Relaxed crystal structures

Hf3Zn2C2 (R-3m), relaxed in r2SCAN:
{"group": "R-3m", "cell": {"a": 3.281, "c": 34.07}, "sites": [["Hf", "3a", 0, 0, 0], ["Hf", "6c", 0, 0, 0.7422], ["C", "6c", 0, 0, 0.3741], ["Zn", "6c", 0, 0, 0.1402]]}

Hf4ZnTl2C2 (R3m), relaxed in r2SCAN:
{"group": "R3m", "cell": {"a": 3.321, "c": 50.91}, "sites": [["Zn", "3a", 0, 0, 0], ["Hf", "3a", 0, 0, 0.3777], ["Hf", "3a", 0, 0, 0.2891], ["Hf", "3a", 0, 0, 0.0924], ["Hf", "3a", 0, 0, 0.9078], ["C", "3a", 0, 0, 0.7356], ["C", "3a", 0, 0, 0.5976], ["Tl", "3a", 0, 0, 0.4747], ["Tl", "3a", 0, 0, 0.192]]}

Hf3ZnC2Bi (R3m), relaxed in r2SCAN:
{"group": "R3m", "cell": {"a": 3.339, "c": 37.224}, "sites": [["Hf", "3a", 0, 0, 0], ["Hf", "3a", 0, 0, 0.7342], ["Hf", "3a", 0, 0, 0.2657], ["C", "3a", 0, 0, 0.3701], ["C", "3a", 0, 0, 0.6294], ["Zn", "3a", 0, 0, 0.125], ["Bi", "3a", 0, 0, 0.8645]]}

Hf3ZnC2Bi (P2/m), relaxed in r2SCAN:
{"group": "P2/m", "cell": {"a": 5.761, "b": 3.322, "c": 12.843, "beta": 103.91}, "sites": [["Hf", "1a", 0, 0, 0], ["Hf", "1e", 0.5, 0.5, 0], ["Hf", "2m", 0.7777, 0, 0.2027], ["Hf", "2n", 0.2741, 0.5, 0.2024], ["C", "2m", 0.3938, 0, 0.1112], ["C", "2n", 0.8919, 0.5, 0.1105], ["Zn", "2m", 0.206, 0, 0.3786], ["Bi", "2n", 0.7008, 0.5, 0.4004]]}

Hf3ZnC2Bi (C2/m), relaxed in r2SCAN:
{"group": "C2/m", "cell": {"a": 25.535, "b": 3.324, "c": 5.75, "beta": 102.69}, "sites": [["Hf", "2a", 0, 0, 0], ["Hf", "2d", 0, 0.5, 0.5], ["Hf", "4i", 0.1013, 0, 0.4345], ["Hf", "4i", 0.3984, 0, 0.0714], ["Zn", "4i", 0.3109, 0, 0.3192], ["C", "4i", 0.0551, 0, 0.7213], ["C", "4i", 0.4442, 0, 0.7802], ["Bi", "4i", 0.1988, 0, 0.2062]]}

Hf4ZnC3Bi (P21/m), relaxed in r2SCAN:
{"group": "P2_1/m", "cell": {"a": 5.735, "b": 3.321, "c": 15.246, "beta": 97.47}, "sites": [["C", "2e", 0.2498, 0.25, -0.0001], ["Hf", "2e", 0.6119, 0.25, 0.0845], ["Hf", "2e", 0.1132, 0.75, 0.0851], ["C", "2e", 0.9806, 0.25, 0.181], ["C", "2e", 0.478, 0.75, 0.1797], ["Hf", "2e", 0.3422, 0.25, 0.2559], ["Hf", "2e", 0.8356, 0.75, 0.2547], ["Zn", "2e", 0.7271, 0.25, 0.3997], ["Bi", "2e", 0.2166, 0.75, 0.4157]]}

Hf4ZnC3Te (P21/m), relaxed in r2SCAN:
{"group": "P2_1/m", "cell": {"a": 5.715, "b": 3.382, "c": 14.829, "beta": 97.4}, "sites": [["C", "2e", 0.2506, 0.25, 0.0002], ["Hf", "2e", 0.6124, 0.25, 0.0868], ["Hf", "2e", 0.1133, 0.75, 0.0869], ["C", "2e", 0.9795, 0.25, 0.1848], ["C", "2e", 0.4765, 0.75, 0.1845], ["Hf", "2e", 0.3397, 0.25, 0.2629], ["Hf", "2e", 0.8358, 0.75, 0.26], ["Zn", "2e", 0.7294, 0.25, 0.406], ["Te", "2e", 0.2143, 0.75, 0.4117]]}

Hf4ZnC3Br (P21/m), relaxed in r2SCAN:
{"group": "P2_1/m", "cell": {"a": 5.771, "b": 3.323, "c": 14.618, "beta": 86.4}, "sites": [["C", "2e", 0.2501, 0.25, -0.0001], ["Hf", "2e", 0.5706, 0.25, 0.0872], ["Hf", "2e", 0.0685, 0.75, 0.0876], ["C", "2e", 0.8875, 0.25, 0.1882], ["C", "2e", 0.3866, 0.75, 0.1856], ["Hf", "2e", 0.213, 0.25, 0.2611], ["Hf", "2e", 0.7011, 0.75, 0.2649], ["Zn", "2e", 0.5149, 0.25, 0.4294], ["Br", "2e", 0.025, 0.75, 0.3963]]}

Hf6HgZn2C4Bi (P21/m), relaxed in r2SCAN:
{"group": "P2_1/m", "cell": {"a": 5.773, "b": 3.331, "c": 23.906, "beta": 94.68}, "sites": [["Zn", "2e", 0.07, 0.25, 0.0367], ["Zn", "2e", 0.6153, 0.75, 0.0325], ["Hf", "2e", 0.4594, 0.25, 0.124], ["Hf", "2e", 0.9579, 0.75, 0.126], ["C", "2e", 0.8072, 0.25, 0.174], ["C", "2e", 0.3092, 0.75, 0.1729], ["Hf", "2e", 0.1612, 0.25, 0.2313], ["Hf", "2e", 0.6608, 0.75, 0.2314], ["C", "2e", 0.5149, 0.25, 0.2898], ["C", "2e", 0.0137, 0.75, 0.2894], ["Hf", "2e", 0.8644, 0.25, 0.3371], ["Hf", "2e", 0.3629, 0.75, 0.3366], ["Hg", "2e", 0.2281, 0.25, 0.4332], ["Bi", "2e", 0.7258, 0.75, 0.4403]]}

Hf8HgZn2C6Bi (P21/m), relaxed in r2SCAN:
{"group": "P2_1/m", "cell": {"a": 5.757, "b": 3.321, "c": 29.165, "beta": 90.1}, "sites": [["Zn", "2e", 0.0438, 0.25, 0.0306], ["Zn", "2e", 0.6132, 0.75, 0.0256], ["Hf", "2e", 0.4163, 0.25, 0.1008], ["Hf", "2e", 0.9133, 0.75, 0.1034], ["C", "2e", 0.7464, 0.25, 0.142], ["C", "2e", 0.2503, 0.75, 0.1406], ["Hf", "2e", 0.0828, 0.25, 0.1911], ["Hf", "2e", 0.5812, 0.75, 0.1907], ["C", "2e", 0.4154, 0.25, 0.2347], ["C", "2e", 0.9161, 0.75, 0.2347], ["Hf", "2e", 0.7487, 0.25, 0.2786], ["Hf", "2e", 0.2501, 0.75, 0.2788], ["C", "2e", 0.0839, 0.25, 0.3285], ["C", "2e", 0.5829, 0.75, 0.3282], ["Hf", "2e", 0.4177, 0.25, 0.367], ["Hf", "2e", 0.9167, 0.75, 0.3665], ["Hg", "2e", 0.75, 0.25, 0.4454], ["Bi", "2e", 0.245, 0.75, 0.4511]]}

Hf8HgZn2C6Bi (P21/m), relaxed in r2SCAN:
{"group": "P2_1/m", "cell": {"a": 5.722, "b": 3.306, "c": 29.648, "beta": 89.94}, "sites": [["Hg", "2e", 0.1133, 0.25, 0.036], ["Zn", "2e", 0.5734, 0.75, 0.0358], ["Hf", "2e", 0.4273, 0.25, 0.114], ["Hf", "2e", 0.9226, 0.75, 0.1134], ["C", "2e", 0.7591, 0.25, 0.1525], ["C", "2e", 0.257, 0.75, 0.1523], ["Hf", "2e", 0.0911, 0.25, 0.2011], ["Hf", "2e", 0.5909, 0.75, 0.2012], ["C", "2e", 0.4241, 0.25, 0.2445], ["C", "2e", 0.924, 0.75, 0.2445], ["Hf", "2e", 0.7566, 0.25, 0.2878], ["Hf", "2e", 0.2575, 0.75, 0.2882], ["C", "2e", 0.0915, 0.25, 0.337], ["C", "2e", 0.5892, 0.75, 0.3363], ["Hf", "2e", 0.4266, 0.25, 0.3753], ["Hf", "2e", 0.9209, 0.75, 0.3747], ["Zn", "2e", 0.7602, 0.25, 0.4487], ["Bi", "2e", 0.245, 0.75, 0.457]]}

Hf8HgZn2C6Bi (Pmm2), relaxed in r2SCAN:
{"group": "Pmm2", "cell": {"a": 3.312, "b": 29.282, "c": 5.734}, "sites": [["Hg", "1a", 0, 0, -0.0005], ["Hg", "1c", 0.5, 0, 0.4997], ["Hf", "2g", 0, 0.0823, 0.3334], ["Hf", "2h", 0.5, 0.0823, 0.8333], ["C", "2g", 0, 0.1214, 0.6667], ["C", "2h", 0.5, 0.1214, 0.1668], ["Hf", "2g", 0, 0.1708, 0.0002], ["Hf", "2h", 0.5, 0.1707, 0.4998], ["C", "2g", 0, 0.2146, 0.3335], ["C", "2h", 0.5, 0.2146, 0.8333], ["Hf", "2g", 0, 0.2586, 0.6667], ["Hf", "2h", 0.5, 0.2589, 0.1666], ["C", "2g", 0, 0.3079, 0.0007], ["C", "2h", 0.5, 0.3075, 0.4995], ["Hf", "2g", 0, 0.3466, 0.3363], ["Hf", "2h", 0.5, 0.3466, 0.831], ["Zn", "2g", 0, 0.423, 0.6705], ["Bi", "2h", 0.5, 0.4326, 0.1611], ["Zn", "1d", 0.5, 0.5, 0.7688], ["Zn", "1b", 0, 0.5, 0.4469]]}
